Relaxed structures: Fm-3m PbS(110) on Pca21 HfO2(110)

3 cells of PbS(110) on 2 of HfO2(110), with [1-1-2] along [1-10]; the film is strained by −0.5% and −2.1% in the plane and +1.4% along its normal. The learned potential PET-MAD placed the film on the substrate, for up to three pairs of terminations. DFT then relaxed up to 6 Å on each side of the interface, with the rest of the substrate held and the rest of the film rigid, and the same atoms of each slab alone.

The strained slab of Fm-3m PbS(110) alone (33 Pb and 33 S atoms), relaxed in r2SCAN+rVV10:
66
Lattice="0 7.2403 0 -10.0742 0 0 0 0 34.56" pbc="T T F"
Pb -9.606 0.837 6.696
Pb -6.247 3.25 6.695
Pb -2.889 5.663 6.701
S -4.705 1.063 6.779
S -1.344 3.48 6.783
S -8.057 5.894 6.775
S -8.021 2.182 8.568
Pb -2.968 2.184 8.648
S -4.668 4.597 8.569
S -1.308 7.009 8.569
Pb -9.681 4.598 8.65
Pb -6.325 7.011 8.651
Pb -9.669 0.958 10.974
S -4.696 1.051 11
Pb -6.313 3.37 10.976
S -1.339 3.465 11.001
Pb -2.955 5.784 10.975
S -8.052 5.879 11.002
S -8.02 2.2 13.022
Pb -2.982 2.2 13.022
Pb -9.699 4.614 13.022
S -4.662 4.614 13.022
Pb -6.34 7.027 13.022
S -1.303 7.027 13.022
Pb -9.699 0.993 15.153
S -4.662 0.993 15.153
Pb -6.34 3.407 15.153
S -1.303 3.407 15.153
S -8.02 5.82 15.153
Pb -2.982 5.82 15.153
S -8.02 2.2 17.285
Pb -2.982 2.2 17.285
Pb -9.699 4.614 17.285
S -4.662 4.614 17.285
Pb -6.34 7.027 17.285
S -1.303 7.027 17.285
Pb -9.699 0.993 19.416
S -4.662 0.993 19.416
Pb -6.34 3.407 19.416
S -1.303 3.407 19.416
S -8.02 5.82 19.416
Pb -2.982 5.82 19.416
S -8.02 2.2 21.548
Pb -2.982 2.2 21.548
Pb -9.699 4.614 21.548
S -4.662 4.614 21.548
Pb -6.34 7.027 21.548
S -1.303 7.027 21.548
Pb -9.689 0.978 23.588
S -4.667 1.002 23.561
Pb -6.331 3.391 23.588
S -1.309 3.415 23.561
S -8.025 5.829 23.561
Pb -2.973 5.805 23.588
Pb -2.979 2.198 25.927
Pb -9.695 4.611 25.927
Pb -6.337 7.025 25.927
S -8.002 2.186 25.995
S -4.644 4.599 25.995
S -1.286 7.012 25.995
S -4.597 0.898 27.799
S -1.239 3.312 27.799
S -7.955 5.725 27.799
Pb -9.776 1.117 27.865
Pb -6.418 3.531 27.865
Pb -3.06 5.944 27.865

The interface (40 Hf, 80 O, 33 Pb and 33 S atoms), relaxed in r2SCAN+rVV10:
186
Lattice="0 7.2403 0 -10.0742 0 0 0 0 56" pbc="T T F"
O -7.279 5.448 7.558
O -2.242 5.448 7.558
Hf -7.733 3.586 8.324
Hf -2.696 3.586 8.324
O -8.729 1.646 8.445
O -6.272 1.599 8.443
O -3.692 1.646 8.445
O -1.235 1.599 8.443
Hf -7.48 7.216 8.492
Hf -2.443 7.216 8.492
O -9.501 4.338 8.604
O -4.464 4.338 8.604
O -8.838 6.777 9.945
O -3.801 6.777 9.945
O -6.934 4.017 10.03
O -1.897 4.017 10.03
Hf -10.068 1.331 10.068
Hf -5.031 1.331 10.068
O -6.289 6.713 10.099
O -1.252 6.713 10.099
Hf -10.07 5.002 10.385
Hf -5.033 5.002 10.385
O -9.409 3.06 10.907
O -4.372 3.06 10.907
O -6.886 1.602 11.262
O -1.849 1.602 11.262
Hf -7.582 6.926 11.844
Hf -2.545 6.926 11.844
Hf -7.568 3.368 11.975
Hf -2.531 3.368 11.975
O -8.808 5.207 12.098
O -3.771 5.207 12.098
O -9.385 0.696 12.151
O -4.348 0.696 12.151
O -6.296 5.075 12.2
O -1.259 5.075 12.2
O -6.862 0.195 13.648
O -1.824 0.195 13.648
O -8.813 3.036 13.613
O -3.776 3.036 13.613
O -6.295 2.921 13.723
O -1.258 2.921 13.723
Hf -10.071 4.745 13.869
Hf -5.034 4.745 13.869
Hf -10.071 1.247 13.996
Hf -5.034 1.247 13.996
O -9.38 6.545 14.502
O -4.343 6.545 14.502
O -6.862 5.05 14.935
O -1.824 5.05 14.935
Hf -7.553 3.107 15.441
Hf -2.515 3.107 15.441
Hf -7.553 6.85 15.569
Hf -2.515 6.85 15.569
O -8.813 1.434 15.714
O -3.776 1.434 15.714
O -6.295 1.319 15.824
O -1.258 1.319 15.824
O -9.38 4.16 15.789
O -4.343 4.16 15.789
O -8.813 6.509 17.23
O -3.776 6.509 17.23
O -6.862 3.668 17.265
O -1.824 3.668 17.265
O -6.295 6.394 17.34
O -1.258 6.394 17.34
Hf -10.071 0.978 17.486
Hf -5.034 0.978 17.486
Hf -10.071 4.721 17.613
Hf -5.034 4.721 17.613
O -9.38 2.778 18.12
O -4.343 2.778 18.12
O -6.862 1.283 18.552
O -1.824 1.283 18.552
Hf -7.553 6.581 19.058
Hf -2.515 6.581 19.058
Hf -7.553 3.083 19.186
Hf -2.515 3.083 19.186
O -8.813 4.907 19.331
O -3.776 4.907 19.331
O -9.38 0.393 19.406
O -4.343 0.393 19.406
O -6.295 4.792 19.442
O -1.258 4.792 19.442
O -3.769 2.713 20.839
O -8.813 2.763 20.842
O -6.29 2.633 20.949
O -6.848 7.146 20.901
O -1.855 7.124 20.893
O -1.259 2.613 20.972
Hf -5.009 4.435 21.061
Hf -0.028 4.453 21.095
Hf -5.018 0.944 21.248
Hf -0.05 0.91 21.185
O -9.394 6.222 21.731
O -4.374 6.24 21.771
O -1.878 4.751 22.14
O -6.761 4.746 22.266
Hf -7.59 2.829 22.669
Hf -2.476 2.816 22.747
O -8.826 1.116 22.883
Hf -7.536 6.566 22.862
O -3.775 1.128 23.034
O -9.435 3.818 23.009
O -4.338 3.814 22.981
Hf -2.563 6.478 22.955
O -1.295 0.981 23.072
O -6.319 1.144 23.149
O -8.826 6.192 24.444
Hf -10.022 0.529 24.492
O -1.747 3.4 24.478
O -7.174 3.543 24.529
Hf -5.324 4.429 24.534
O -3.843 6.17 24.547
O -6.3 6.269 24.467
O -1.217 6.091 24.591
Hf -5.018 0.617 24.719
Hf -0.029 4.336 24.803
O -4.898 2.621 25.423
O -9.508 2.181 25.465
Pb -7.541 2.482 26.715
S -5.522 7.159 27.22
Pb -3.73 4.374 27.319
S -9.155 4.7 27.257
S -2.216 2.196 27.506
Pb -0.61 7.154 27.584
S -5.53 3.554 29.229
Pb -7.191 5.934 29.191
S -8.95 1.037 29.316
Pb -4.03 1.055 29.261
S -2.239 5.864 29.271
Pb -0.543 3.412 29.399
Pb -7.259 2.266 31.501
Pb -3.947 4.638 31.513
S -8.883 4.681 31.528
S -5.654 7.033 31.515
S -2.231 2.245 31.582
Pb -0.532 7.074 31.562
S -8.939 1.041 33.595
Pb -3.902 1.041 33.595
S -5.581 3.454 33.595
Pb -0.544 3.454 33.595
Pb -7.26 5.868 33.595
S -2.223 5.868 33.595
Pb -7.26 2.247 35.727
S -2.223 2.247 35.727
S -8.939 4.661 35.727
Pb -3.902 4.661 35.727
S -5.581 7.074 35.727
Pb -0.544 7.074 35.727
S -8.939 1.041 37.858
Pb -3.902 1.041 37.858
S -5.581 3.454 37.858
Pb -0.544 3.454 37.858
Pb -7.26 5.868 37.858
S -2.223 5.868 37.858
Pb -7.26 2.247 39.99
S -2.223 2.247 39.99
S -8.939 4.661 39.99
Pb -3.902 4.661 39.99
S -5.581 7.074 39.99
Pb -0.544 7.074 39.99
S -8.939 1.041 42.121
Pb -3.902 1.041 42.121
S -5.581 3.454 42.121
Pb -0.544 3.454 42.121
Pb -7.26 5.868 42.121
S -2.223 5.868 42.121
S -2.229 2.256 44.134
S -8.945 4.669 44.134
S -5.587 7.083 44.134
Pb -7.251 2.232 44.162
Pb -3.893 4.645 44.162
Pb -0.534 7.059 44.162
Pb -3.898 1.038 46.501
Pb -0.54 3.452 46.501
Pb -7.256 5.865 46.501
S -8.922 1.026 46.568
S -5.564 3.439 46.568
S -2.206 5.853 46.568
S -2.158 2.152 48.372
Pb -7.338 2.372 48.438
S -8.874 4.566 48.372
Pb -3.98 4.785 48.438
S -5.516 6.979 48.372
Pb -0.621 7.198 48.438
